Relaxed surfaces of MnSSeO7 (P-3)

Miller indices refer to the conventional cell with roughly a = 4.7 Å, c = 12.7 Å. A slab's termination, or an adsorbate's site, needn't be the most stable one. Unless it was free, the lattice is the bulk crystal's, which may come from another functional.

A (0001) slab (4 Mn, 28 O, 4 S and 4 Se atoms), relaxed in r2SCAN+rVV10:
40
Lattice="4.7335 0 0 -0.0052 8.2056 0 0 0 26.326" pbc="T T F"
O 2.363 1.359 7.133
O 4.727 5.461 7.133
S 2.364 1.356 8.546
S 4.728 5.459 8.546
O 1.543 0.211 9.099
O 3.766 1.217 9.1
O 1.784 2.638 9.103
O 3.907 4.314 9.099
O 1.396 5.32 9.1
O 4.148 6.741 9.103
Mn 2.362 4.09 10.178
Mn 4.726 8.193 10.178
O 0.668 1.326 11.309
O 3.185 2.841 11.313
O 0.866 4.004 11.307
O 3.032 5.429 11.309
O 0.815 6.944 11.313
O 3.23 8.107 11.307
Se 4.73 2.722 11.999
Se 2.361 6.825 11.999
Se 2.365 1.353 14.327
Se 4.729 5.456 14.327
O 1.496 0.071 15.019
O 3.911 1.234 15.013
O 1.694 2.749 15.017
O 3.86 4.174 15.019
O 1.541 5.337 15.013
O 4.058 6.851 15.017
Mn 2.364 4.088 16.148
Mn -0.005 8.19 16.148
O 0.578 1.437 17.222
O 3.33 2.858 17.226
O 0.819 3.863 17.227
O 2.942 5.539 17.222
O 0.96 6.96 17.226
O 3.183 7.966 17.227
S 4.731 2.719 17.78
S 2.362 6.821 17.78
O -0.001 2.716 19.193
O 2.363 6.819 19.193

A (0001) slab (4 Mn, 28 O, 4 S and 4 Se atoms), relaxed in r2SCAN+rVV10:
40
Lattice="4.7335 0 0 -0.0052 8.2056 0 0 0 24.5556" pbc="T T F"
Se 2.366 1.366 7.134
Se -0.003 5.469 7.134
O 1.497 0.085 7.823
O 3.91 1.246 7.817
O 1.696 2.761 7.821
O 3.861 4.188 7.823
O 1.541 5.349 7.817
O 4.06 6.863 7.821
Mn 2.365 4.1 8.951
Mn -0.004 8.203 8.951
O 0.575 1.448 10.028
O 3.332 2.874 10.031
O 0.823 3.873 10.032
O 2.939 5.551 10.028
O 0.962 6.977 10.031
O 3.187 7.975 10.032
S -0.002 2.731 10.581
S 2.362 6.834 10.581
O -0.002 2.728 11.994
O 2.362 6.831 11.994
O 2.365 1.36 12.562
O 4.729 5.463 12.562
S 2.365 1.357 13.975
S 4.729 5.46 13.975
O 1.54 0.216 14.524
O 3.765 1.214 14.525
O 1.788 2.64 14.528
O 3.905 4.319 14.524
O 1.395 5.317 14.525
O 4.152 6.743 14.528
Mn 2.362 4.091 15.604
Mn 4.726 8.194 15.604
O 0.667 1.328 16.734
O 3.186 2.843 16.739
O 0.866 4.004 16.733
O 3.031 5.431 16.734
O 0.817 6.945 16.739
O 3.23 8.106 16.733
Se 4.73 2.723 17.421
Se 2.361 6.826 17.421

A (0001) slab (8 Mn, 56 O, 8 S and 8 Se atoms), relaxed in r2SCAN+rVV10 with the first 40 atoms held:
80
Lattice="4.7335 0 0 -0.0052 8.2056 0 0 0 38.9275" pbc="T T F"
Se 2.364 1.352 14.326
Se 4.728 5.455 14.326
O 1.495 0.07 15.017
O 3.91 1.234 15.011
O 1.693 2.748 15.016
O 3.859 4.173 15.017
O 1.541 5.336 15.011
O 4.057 6.851 15.016
Mn 2.364 4.087 16.146
Mn 4.728 8.19 16.146
O 0.574 1.436 17.22
O 3.33 2.86 17.223
O 0.82 3.86 17.224
O 2.938 5.538 17.22
O 0.96 6.963 17.223
O 3.184 7.963 17.224
S 4.73 2.718 17.773
S 2.361 6.821 17.773
O 4.73 2.715 19.186
O 2.361 6.818 19.186
O 2.364 1.346 19.742
O 4.728 5.448 19.742
S 2.364 1.342 21.155
S 4.728 5.445 21.155
O 1.541 0.2 21.703
O 3.764 1.2 21.704
O 1.786 2.625 21.708
O 3.905 4.303 21.703
O 1.395 5.303 21.704
O 4.151 6.728 21.708
Mn 2.361 4.076 22.782
Mn 4.725 8.179 22.782
O 0.668 1.312 23.912
O 3.184 2.827 23.916
O 0.866 3.99 23.91
O 3.032 5.415 23.912
O 0.815 6.93 23.916
O 3.23 8.093 23.91
Se 4.73 2.708 24.602
Se 2.36 6.811 24.602
O 2.363 1.359 7.133
O 4.727 5.461 7.133
S 2.364 1.356 8.546
S 4.728 5.459 8.546
O 1.543 0.211 9.099
O 3.766 1.217 9.1
O 1.784 2.638 9.103
O 3.907 4.314 9.099
O 1.396 5.32 9.1
O 4.148 6.741 9.103
Mn 2.362 4.09 10.178
Mn 4.726 8.193 10.178
O 0.668 1.326 11.309
O 3.185 2.841 11.313
O 0.866 4.004 11.307
O 3.032 5.429 11.309
O 0.815 6.944 11.313
O 3.23 8.107 11.307
Se 4.73 2.722 11.999
Se 2.361 6.825 11.999
Se 2.364 1.339 26.929
Se 4.728 5.441 26.929
O 1.495 0.057 27.621
O 3.909 1.22 27.614
O 1.693 2.734 27.619
O 3.859 4.159 27.621
O 1.54 5.322 27.614
O 4.057 6.837 27.619
Mn 2.363 4.073 28.749
Mn 4.727 8.176 28.749
O 0.577 1.423 29.824
O 3.329 2.843 29.828
O 0.817 3.849 29.828
O 2.941 5.525 29.824
O 0.959 6.946 29.828
O 3.182 7.952 29.828
S 4.73 2.704 30.381
S 2.36 6.807 30.381
O 4.731 2.702 31.794
O 2.361 6.805 31.794
